Relaxed structures from a DFT study of Mg on Si's site in a stack of amorphous SiO2 between Ru(0001) electrodes with 1.1 more O per nm²

They can include metastable forms and reference structures, such as a clean host or a free molecule. Learned potentials proposed many of the starting structures, and made any amorphous part.

A periodic cell (O74Ru75Si36), relaxed in r2SCAN:
185
Lattice="9.7515 0 0 0.3751 9.7442 0 0.5397 -0.2174 29.5115" pbc="T T T"
Ru 9.452 0.495 0.029
Ru 7.561 2.506 0.015
Ru 3.088 3.814 0.001
Ru 5.709 4.444 0.018
Ru 1.248 5.752 0.017
Ru 6.462 7.003 0.029
Ru 9.089 7.69 0.036
Ru 4.586 8.923 0.023
Ru 7.212 9.607 0.039
Ru 1.948 8.37 0.063
Ru 3.817 0.758 2.039
Ru 6.443 1.411 2.032
Ru 1.945 2.711 2.025
Ru 4.57 3.348 2.038
Ru 1.193 0.121 2.076
Ru 9.081 2.05 2.063
Ru 7.196 4.005 2.056
Ru 9.824 4.646 2.062
Ru 2.703 5.296 2.084
Ru 5.329 5.952 2.051
Ru 7.94 6.603 2.063
Ru 0.79 7.23 2.101
Ru 3.466 7.889 2.088
Ru 6.086 8.545 2.079
Ru 8.711 9.196 2.076
Ru 9.455 0.551 4.207
Ru 2.343 1.202 4.202
Ru 4.963 1.838 4.195
Ru 7.579 2.486 4.211
Ru 0.459 3.139 4.215
Ru 3.084 3.781 4.207
Ru 5.708 4.435 4.209
Ru 8.339 5.085 4.206
Ru 1.206 5.726 4.209
Ru 3.843 6.384 4.21
Ru 6.458 7.029 4.224
Ru 9.086 7.684 4.226
Ru 1.956 8.333 4.206
Ru 4.587 8.993 4.205
Ru 7.205 9.641 4.215
Ru 1.209 0.104 6.343
Ru 7.965 6.581 6.344
Ru 0.851 7.251 6.342
Ru 8.717 9.208 6.342
Ru 3.833 0.755 6.35
Ru 6.454 1.406 6.378
Ru 9.085 2.056 6.351
Ru 1.954 2.704 6.352
Ru 4.585 3.35 6.364
Ru 7.206 4.004 6.353
Ru 9.828 4.651 6.358
Ru 2.708 5.303 6.366
Ru 5.322 5.946 6.356
Ru 3.455 7.906 6.351
Ru 6.072 8.552 6.351
Ru 9.478 0.572 8.397
Ru 2.336 1.199 8.411
Ru 4.952 1.853 8.408
Ru 7.575 2.467 8.406
Ru 0.487 3.127 8.408
Ru 3.074 3.789 8.409
Ru 5.68 4.407 8.41
Ru 8.319 5.057 8.437
Ru 1.255 5.736 8.408
Ru 3.821 6.393 8.409
Ru 6.489 7.08 8.404
Ru 9.066 7.722 8.382
Ru 1.972 8.347 8.408
Ru 4.543 8.983 8.41
Ru 7.223 9.65 8.414
O 7.794 7.831 10.055
O 8.097 5.201 10.409
Si 8.081 6.63 11.148
O 9.536 6.891 11.854
O 6.854 6.712 12.206
O 5.51 8.968 12.615
O 2.686 0.602 12.852
O 4.292 6.577 12.981
O 1.822 5.671 13.139
Si 5.694 7.396 13.071
Si 0.703 6.869 13.173
Si 4.199 0.26 13.441
O 1.518 8.25 13.371
O 4.951 1.632 13.876
Si 3.297 5.63 13.851
O 4.033 4.182 13.986
Si 2.383 9.403 14.049
O 9.415 6.818 14.417
O 6.177 7.347 14.601
O 3.895 9.07 14.644
O 0.409 2.773 14.717
O 7.961 4.496 14.737
Si 4.372 2.836 14.83
O 1.186 0.407 15.224
O 2.974 6.189 15.344
O 2.981 2.307 15.426
Si 8.685 5.845 15.446
Si 9.032 3.563 15.55
Si 1.453 1.946 15.666
O 5.391 3.061 16.073
O 9.763 4.898 16.223
Si 6.272 7.283 16.195
O 7.715 6.604 16.471
O 8.491 2.571 16.738
Si 3.452 6.579 16.823
O 6.272 8.774 16.793
O 5.079 6.401 16.859
O 1.187 2.351 17.224
O 3.121 8.126 17.188
Si 5.622 2.775 17.661
O 6.297 1.326 17.953
Si 9.536 2.63 18.023
O 2.68 5.723 17.98
Si 6.197 9.557 18.199
O 6.577 3.872 18.34
O 4.178 2.868 18.391
O 4.304 -0.087 18.732
O 9.192 4.061 18.726
Si 3.4 8.696 18.681
O 2.133 9.563 19.104
O 9.577 1.556 19.236
Si 7.716 4.488 19.286
O 7.395 6.068 19.303
O 7.042 8.74 19.299
Si 2.813 6.028 19.59
O 3.697 7.405 19.647
Si 3.635 3.106 19.889
Si 1.19 1.043 19.978
O 2.251 2.277 20.094
Si 7.544 7.453 20.116
O 3.432 4.682 20.202
O 9.11 7.669 20.371
O 1.537 6.372 20.505
O 7.699 3.888 20.794
O 4.795 2.695 20.957
O 0.836 0.415 21.407
Si 10.052 6.866 21.404
O 6.785 7.266 21.541
O 9.366 5.54 22.034
Si 8.482 4.192 22.169
O 3.601 1.06 22.464
Si 4.662 2.282 22.503
O 10.275 7.915 22.619
O 9.403 2.943 22.668
Si 1.283 9.342 22.791
Si 6.7 7.904 23.022
O 7.756 9.165 23.075
O 5.994 1.661 23.167
O 5.224 8.523 23.219
O 7.344 4.386 23.29
O 2.702 8.759 23.283
O 4.147 3.522 23.418
Si 4.05 9.568 23.502
O 0.542 0.737 23.902
Si 6.947 0.675 24.021
Si 9.513 2.148 24.091
O 6.943 6.791 24.178
O 8.065 1.657 24.613
Si 7.06 5.232 24.629
O 3.789 0.551 24.944
Si 4.198 4.15 24.911
O 3.248 5.433 25.074
O 6.281 -0.128 25.247
O 10.11 3.16 25.213
O 5.699 4.63 25.274
O 8.232 5.006 25.709
O 3.633 3.014 25.96
Si 9.633 4.368 26.229
O 0.932 5.609 26.201
Si 3.815 1.456 26.27
O 2.712 7.7 26.295
Si 2.476 6.075 26.355
Si 5.964 -0.171 26.816
O 5.266 1.326 27.07
O 2.724 0.633 27.189
O 5.051 8.584 27.211
Si 3.34 8.685 27.457
O 7.688 9.233 27.562
O 9.479 3.761 27.732
O 3.05 5.487 27.77
Ru 2.817 0.98 29.493
Ru 5.466 1.651 29.472
Ru 0.941 2.948 29.49
Ru 8.872 4.844 29.49
Ru 4.324 6.119 29.501
